Relaxed surfaces of BaLa2ZnSe5 (I4/mcm)

Miller indices refer to the conventional cell with roughly a = 8.3 Å, c = 14.2 Å. A slab's termination, or an adsorbate's site, needn't be the most stable one. Unless it was free, the lattice is the bulk crystal's, which may come from another functional.

A (102) slab (8 Ba, 16 La, 40 Se and 8 Zn atoms), relaxed in r2SCAN+rVV10:
72
Lattice="8.26 0 0 0 21.8067 0 0 0 25.6117" pbc="T T F"
Se 1.515 3.742 7.839
Se 6.745 14.645 7.839
Se 4.982 9.025 8.043
Se 3.278 19.929 8.043
La 2.479 1.023 8.252
La 5.781 11.927 8.252
Se 8.18 0.04 8.915
Se 0.08 10.943 8.915
Se 5.188 2.188 9.049
Ba 3.984 5.626 8.993
Se 3.072 13.092 9.049
Ba 4.277 16.53 8.993
Zn 0.397 5.273 9.101
Zn 7.863 16.177 9.101
Se 1.201 7.505 9.275
Se 7.059 18.408 9.275
La 2.78 10.002 9.811
La 5.48 20.905 9.811
La 6.838 8.752 10.411
La 1.422 19.655 10.411
Se 6.892 5.491 10.651
Se 1.368 16.395 10.651
Se 2.82 0.346 11.19
Zn 4.145 2.414 11.183
Se 5.44 11.25 11.19
Zn 4.116 13.317 11.183
Ba 8.185 2.289 11.48
Se 4.104 7.777 11.536
Ba 0.075 13.193 11.48
Se 4.156 18.68 11.536
Se 2.777 4.335 11.832
Se 5.483 15.239 11.832
Se 1.214 9.979 12.312
Se 7.046 20.882 12.312
La 1.265 6.837 12.36
La 6.995 17.74 12.36
Se 5.344 2.442 13.3
La 5.395 5.584 13.252
Se 2.916 13.345 13.3
La 2.865 16.487 13.252
Se 6.907 8.085 13.78
Se 1.353 18.988 13.78
Se 8.234 4.643 14.076
Ba 4.055 10.131 14.132
Se 0.026 15.547 14.076
Ba 4.206 21.034 14.132
Se 1.31 1.171 14.422
Zn 0.015 10.006 14.428
Se 6.95 12.074 14.422
Zn 8.246 20.91 14.428
Se 2.762 6.929 14.961
Se 5.498 17.832 14.961
La 2.708 3.669 15.201
La 5.552 14.572 15.201
La 6.91 2.418 15.801
La 1.35 13.322 15.801
Se 5.331 4.916 16.337
Se 2.929 15.819 16.337
Zn 4.527 7.147 16.51
Zn 3.733 18.051 16.51
Ba 8.114 6.794 16.619
Se 1.058 10.232 16.562
Ba 0.147 17.698 16.619
Se 7.202 21.135 16.562
Se 4.21 1.477 16.696
Se 4.05 12.381 16.696
La 1.651 0.494 17.36
La 6.609 11.397 17.36
Se 0.852 3.395 17.569
Se 7.408 14.299 17.569
Se 5.645 8.679 17.773
Se 2.615 19.582 17.773

A (112) slab (6 Ba, 12 La, 30 Se and 6 Zn atoms), relaxed in r2SCAN+rVV10:
54
Lattice="9.207 0 0 0 11.6815 0 0 0 29.345" pbc="T T F"
Se 0.035 0.023 8.117
Se 2.194 8.111 8.198
Zn 4.427 8.613 8.469
Se 6.211 7.038 8.793
La 8.714 9.052 8.753
Se 5.696 10.541 8.98
Se 0.576 3.185 9.85
Se 4.932 2.931 10.069
Ba 2.741 0.14 10.158
La 7.387 1.005 10.185
Ba 2.825 5.714 10.338
La 7.255 4.807 10.424
Se 8.956 6.994 11.292
Se 8.864 10.528 11.501
La 6.228 8.789 11.591
Se 3.314 8.788 12.058
Zn 0.864 3.002 12.23
Zn 0.954 8.72 12.418
Se 5.53 0.014 12.475
Se 5.482 5.881 12.457
Se 7.732 2.918 12.878
La 4.809 2.889 13.145
Se 2.127 1.193 13.339
Se 2.138 4.679 13.468
Se 6.281 8.753 14.54
Ba 8.253 0.03 14.673
Ba 8.253 5.832 14.673
La 3.649 6.937 14.673
La 3.649 10.687 14.673
Se 1.018 8.753 14.805
Se 5.161 4.679 15.877
Se 5.171 1.193 16.006
La 2.489 2.889 16.2
Se 8.773 2.918 16.467
Se 1.768 0.014 16.87
Se 1.817 5.881 16.888
Zn 6.344 8.72 16.927
Zn 6.435 3.002 17.115
Se 3.984 8.788 17.287
La 1.07 8.789 17.754
Se 7.642 10.528 17.844
Se 7.55 6.994 18.053
La 0.043 4.807 18.921
Ba 4.473 5.714 19.007
Ba 4.557 0.14 19.187
La 9.118 1.005 19.16
Se 2.366 2.931 19.276
Se 6.723 3.185 19.495
Se 1.603 10.541 20.365
Se 1.088 7.038 20.552
La 7.791 9.052 20.592
Zn 2.872 8.613 20.876
Se 5.104 8.111 21.147
Se 7.263 0.023 21.228

A (312) slab (10 Ba, 20 La, 50 Se and 10 Zn atoms), relaxed in r2SCAN+rVV10:
90
Lattice="9.207 0 0 3.593 21.5087 0 0 0 28.0606" pbc="T T F"
Se 8.813 9.296 8.065
Se 5.966 0.258 8.199
Se 11.985 17.795 8.194
Ba 3.009 2.075 8.262
Se 1.972 5.326 8.633
La 2.302 8.168 8.878
La 8.87 12.314 8.978
Se 7.54 14.834 8.995
Se 5.836 20.073 9.106
Se 5.547 3.811 9.184
Se 8.961 2.02 9.276
Zn 6.831 9.09 9.27
Zn 8.135 20.35 9.32
La 5.266 17.105 9.459
La 12.03 20.348 9.574
Se 5.126 7.644 9.876
Se 2.305 11.041 9.902
Ba 8.253 5.283 10.241
Se 6.606 11.196 10.44
Ba 10.172 16.48 10.618
Se 3.971 14.814 10.757
La 6.302 1.53 11.036
La 3.741 5.108 11.046
Se 9.396 19.658 11.224
Zn 0.905 2.098 11.346
Se 3.331 1.817 11.412
Zn 2.742 12.869 11.394
Se 1.711 7.678 11.565
Se 3.638 18.373 11.748
Se 9.541 13.295 11.805
La 6.592 13.729 12.027
Se 6.918 16.827 12.021
La 9.231 10.164 12.055
Se 8.873 0.372 12.524
Se 6.334 3.969 12.734
Se 1.08 4.168 12.683
Ba 4.606 9.457 12.767
Ba 6.327 20.252 12.865
Se 7.67 7.848 13.025
Se 3.874 12.762 13.549
La 4.288 16.159 13.677
La 10.92 19.723 13.786
Se 5.502 0.619 14.03
Zn 6.43 6.002 13.985
Se 7.298 11.373 14.03
Se 10.563 16.408 14.007
Se 4.034 6.339 14.053
Zn 8.167 16.744 14.076
La 3.676 3.023 14.274
La 1.102 6.588 14.384
Se 10.723 9.984 14.512
Se 6.927 14.899 15.035
Ba 8.27 2.495 15.195
Ba 9.991 13.29 15.294
Se 8.263 18.777 15.326
Se 4.309 18.578 15.377
Se 2.131 0.866 15.537
Se 7.679 5.919 16.04
La 8.005 9.017 16.034
La 5.366 12.582 16.006
Se 1.752 4.374 16.313
Se 5.056 9.452 16.255
Se 3.678 15.069 16.495
Se 11.265 20.929 16.649
Zn 2.648 9.877 16.666
Zn 4.484 20.649 16.715
Se 5.2 3.089 16.837
La 10.855 17.639 17.015
La 8.295 21.217 17.025
Se 1.418 7.932 17.304
Ba 4.425 6.266 17.443
Se 7.99 11.551 17.621
Ba 6.343 17.463 17.82
Se 3.084 11.706 18.159
Se 9.471 15.103 18.185
La 2.567 2.398 18.487
La 9.33 5.641 18.601
Zn 6.461 2.397 18.741
Zn 7.765 13.656 18.79
Se 5.636 20.726 18.785
Se 9.049 18.935 18.876
Se 8.761 2.674 18.955
Se 7.056 7.913 19.066
La 5.726 10.432 19.083
La 3.088 14.579 19.183
Se 3.418 17.421 19.428
Ba 11.587 20.671 19.798
Se 5.037 0.98 19.861
Se 2.612 4.952 19.866
Se 5.783 13.451 19.996

A (111) slab (8 Ba, 16 La, 40 Se and 8 Zn atoms), relaxed in r2SCAN+rVV10:
72
Lattice="11.6815 0 0 -5.8407 15.3861 0 0 0 26.6071" pbc="T T F"
Se 9.03 0.934 8.245
Ba -0.035 3.131 8.424
Zn -2.865 11.126 8.43
Se -0.928 12.419 8.511
Se 6.879 12.403 8.528
La 2.894 6.826 8.555
Se -0.033 6.361 8.865
Se 5.695 6.81 9.147
Se -2.842 8.931 9.104
Se 2.885 4.217 9.573
La 4.869 14.143 9.621
La 1.071 14.241 9.56
Se 2.944 11.861 9.967
Se 1.129 0.711 10.09
Se 4.856 0.716 10.115
La 8.671 6.334 10.13
Zn 8.677 2.053 10.374
Zn 3.024 2.056 10.736
Ba 5.918 9.941 10.672
Ba -0.071 10.011 10.725
La -2.841 13.719 10.714
Se 7.072 3.755 11.074
Se 2.706 7.996 11.086
Se -1.252 3.649 11.216
Se 8.759 0.042 11.787
La 4.803 5.398 11.841
La 1.016 5.408 11.927
Se 0.039 13.108 12.053
Se 5.868 13.162 12.123
Se -2.93 11.077 12.354
Se -1.177 7.303 12.527
Se 6.964 7.318 12.65
Se 2.884 3.036 12.915
La 2.95 12.701 12.946
Zn -2.925 8.842 13.169
Ba -0.013 1.064 13.313
Ba 5.854 1.086 13.294
Zn 2.925 8.695 13.438
La 8.732 4.835 13.661
Se -2.884 14.5 13.692
Se 4.718 10.218 13.957
Se 1.177 10.233 14.08
Se 2.93 6.46 14.253
Se 5.813 4.374 14.484
Se -0.039 4.429 14.554
La -1.016 12.128 14.68
Se 8.763 2.108 14.82
La 6.879 12.138 14.766
Se 1.252 13.887 15.391
Se -2.706 9.54 15.521
Se 4.609 13.781 15.534
Zn 2.816 0.094 15.871
La 2.841 3.817 15.893
Ba 0.071 7.525 15.882
Ba 5.764 7.595 15.935
Zn 8.846 0.097 16.233
Se 0.985 1.434 16.493
Se 4.712 1.439 16.517
La 3.01 11.202 16.477
Se 8.738 5.675 16.64
La -1.071 3.295 17.047
La 6.812 3.393 16.986
Se -2.885 13.32 17.034
Se 2.842 8.606 17.503
Se 5.987 10.726 17.46
Se 0.033 11.175 17.742
Se 0.928 5.117 18.096
Se 4.802 5.133 18.079
La -2.894 10.71 18.053
Zn 2.865 6.41 18.177
Ba 0.035 14.405 18.183
Se 8.492 1.216 18.362

A (312) slab (10 Ba, 20 La, 50 Se and 10 Zn atoms), relaxed in r2SCAN+rVV10 with the first 30 atoms held:
90
Lattice="9.207 0 0 3.593 21.5087 0 0 0 28.2086" pbc="T T F"
La 7.354 2.467 11.994
La 4.834 6.06 12.094
Se 5.159 9.28 12.057
Se 10.661 14.31 12.593
Se 8.085 17.913 12.804
Ba 2.751 1.896 12.878
Ba 4.547 12.65 12.878
Se 12.014 18.141 12.952
Se 5.844 0.235 13.163
Se 2.139 5.266 13.699
La 2.464 8.485 13.662
La 9.151 12.078 13.762
Se 8.77 8.868 13.91
Se 5.502 3.791 14.104
Zn 6.4 9.168 14.104
Se 7.298 14.545 14.104
Zn 8.197 19.923 14.104
Se 5.827 20.223 14.298
La 5.446 17.013 14.446
Se 8.865 2.317 14.509
La 12.132 20.606 14.546
Se 5.159 7.347 15.045
Ba 8.253 5.687 15.33
Se 2.583 10.949 15.256
Ba 10.049 16.441 15.33
Se 6.512 11.178 15.404
Se 3.935 14.781 15.615
La 6.17 1.522 16.114
La 3.649 5.115 16.214
Se 9.437 19.811 16.151
Se 6.6 10.062 8.114
Se 7.806 14.164 8.313
Se 7.039 1.547 8.402
Ba 4.826 15.878 8.394
Se 3.737 19.191 8.771
Zn 6.52 12.27 8.926
La 0.566 0.495 9.015
La 7.163 4.599 9.084
Se 5.658 6.911 9.157
Se 3.963 12.653 9.154
Se 7.278 17.7 9.297
La 4.082 9.582 9.445
Se 10.695 16.079 9.447
Zn 4.967 1.42 9.455
La 10.321 13.084 9.807
Se 0.621 3.383 10.053
Se 6.922 21.436 10.053
Ba 9.972 19.245 10.371
Se 4.78 3.536 10.522
Ba 8.222 8.894 10.65
Se 2.239 7.276 10.711
La 7.956 15.422 11.168
La 5.482 18.965 11.19
Se 7.599 12.204 11.291
Zn 1.059 5.329 11.456
Se 1.791 10.695 11.452
Zn 11.848 16.147 11.516
Se 5.037 15.795 11.581
Se 9.145 0.028 11.7
Se 7.804 5.629 11.872
Se 3.2 1.954 16.337
Se 1.859 7.554 16.509
Se 9.559 13.296 16.628
Zn 2.748 12.944 16.692
Zn 0.737 2.254 16.753
Se 3.599 18.396 16.757
Se 6.998 16.886 16.918
La 9.114 10.126 17.019
La 6.64 13.669 17.04
Se 8.765 0.306 17.497
Ba 6.374 20.197 17.559
Se 6.224 4.047 17.686
Ba 4.625 9.846 17.837
Se 1.176 4.199 18.156
Se 7.675 7.655 18.156
La 4.276 16.007 18.402
Zn 6.036 6.162 18.753
Se 3.902 13.012 18.761
La 10.515 19.509 18.763
Se 7.319 11.391 18.912
Se 5.345 0.671 19.052
La 3.84 2.983 19.125
Se 10.633 16.438 19.055
La 1.23 7.088 19.193
Zn 8.076 16.821 19.283
Se 10.86 9.9 19.437
Se 3.964 6.035 19.807
Ba 9.771 13.212 19.815
Se 6.79 14.926 19.895
Se 7.996 19.029 20.094

A (213) slab (8 Ba, 16 La, 40 Se and 8 Zn atoms), relaxed in r2SCAN+rVV10 with the first 35 atoms held:
72
Lattice="9.207 0 0 3.7052 18.0946 0 0 0 28.9715" pbc="T T F"
Zn 0.898 1.701 12.3
Se 8.865 5.888 12.327
Ba 2.751 10.749 12.3
Se 7.736 1.612 12.646
La 7.354 11.768 12.562
Se 5.844 17.819 12.842
Se 9.993 13.611 12.896
Se 5.502 4.529 13.028
La 6.17 7.56 12.969
La 4.834 1.498 13.088
Se 8.865 9.335 13.215
Se 4.715 13.543 13.16
Se 3.268 7.447 13.411
La 7.354 15.385 13.494
Se 2.139 3.171 13.73
Zn 10.105 7.357 13.757
Ba 11.958 16.405 13.757
Se 5.502 10.185 14.486
Ba 8.253 3.966 15.214
Zn 10.105 13.013 15.214
Se 8.865 17.2 15.242
La 3.649 4.986 15.477
Se 7.736 12.924 15.561
Se 6.288 6.828 15.811
Se 11.346 11.036 15.756
La 2.464 0.778 15.884
Se 5.502 15.841 15.943
La 4.834 12.81 16.002
Se 5.159 2.552 16.13
Se 10.217 6.76 16.075
Se 8.77 0.664 16.326
La 3.649 8.603 16.409
Se 11.346 14.482 16.644
Zn 6.4 0.575 16.672
Ba 8.253 9.622 16.672
Se 9.303 16.602 8.081
Se 9.111 5.676 8.788
Ba 6.656 17.635 9.588
La 7.171 0.252 9.783
Se 0.613 2.027 9.857
Se 2.201 8.416 9.935
La 9.799 14.383 9.915
Se 3.302 15.845 9.853
Se 5.831 6.511 9.999
Zn 4.454 8.366 9.961
Se 4.921 2.223 10.091
La 8.596 8.235 10.063
Se 9.339 11.465 10.15
La 7.434 4.09 10.545
Ba 2.596 5.093 10.637
Se 6.981 14.301 10.612
Se 5.887 10.012 10.788
Zn 4.753 14.636 11.088
Se 9.272 16.92 11.767
Se 1.741 3.413 17.271
Zn 6.238 5.747 17.863
Ba 8.202 15.469 17.953
Se 5.233 10.399 18.214
La 3.706 16.375 18.178
Se 4.021 6.12 18.462
La 11.508 11.747 18.696
Se 2.389 0 18.922
Se 10.774 8.975 18.899
La 10.393 5.905 18.993
Se 7.642 4.46 19.121
Zn 6.512 12.182 19.127
Se 10.452 18.075 19.128
La 9.325 2.014 19.219
Se 4.727 13.777 19.226
Ba 4.349 2.767 19.346
Se 8.793 12.54 19.36
Se 1.69 3.735 20.908

A (001) slab (4 Ba, 8 La, 20 Se and 4 Zn atoms), relaxed in r2SCAN+rVV10 with the first 14 atoms held:
36
Lattice="8.26 0 0 0 8.26 0 0 0 30.0344" pbc="T T F"
Se 0 0 13.064
La 2.809 1.321 13.064
La 6.939 2.809 13.064
Se 4.13 4.13 13.064
La 1.321 5.451 13.064
La 5.451 6.939 13.064
Se 5.388 1.258 15.017
Se 1.258 2.872 15.017
Se 7.002 5.388 15.017
Se 2.872 7.002 15.017
Ba 0 0 16.622
Zn 4.13 0 16.622
Zn 0 4.13 16.622
Ba 4.13 4.13 16.622
Se 2.682 1.512 7.925
Se 1.448 5.642 7.925
Zn 3.742 0.464 9.596
Ba 3.849 4.089 9.555
Zn 0.388 4.594 9.596
Ba 0.281 8.219 9.555
Se 5.508 1.21 11.016
Se 6.882 5.34 11.016
Se 1.159 2.917 11.178
Se 2.971 7.047 11.178
Se 6.996 2.71 18.114
Se 5.394 6.84 18.114
Se 3.03 1.363 18.287
Se 1.1 5.493 18.287
La 1.27 2.977 19.982
La 2.86 7.107 19.982
Se 0.205 0.175 20.592
La 5.744 1.934 20.597
Se 3.925 4.305 20.592
La 6.646 6.064 20.597
Se 7.621 3.738 22.001
Se 4.769 7.868 22.001
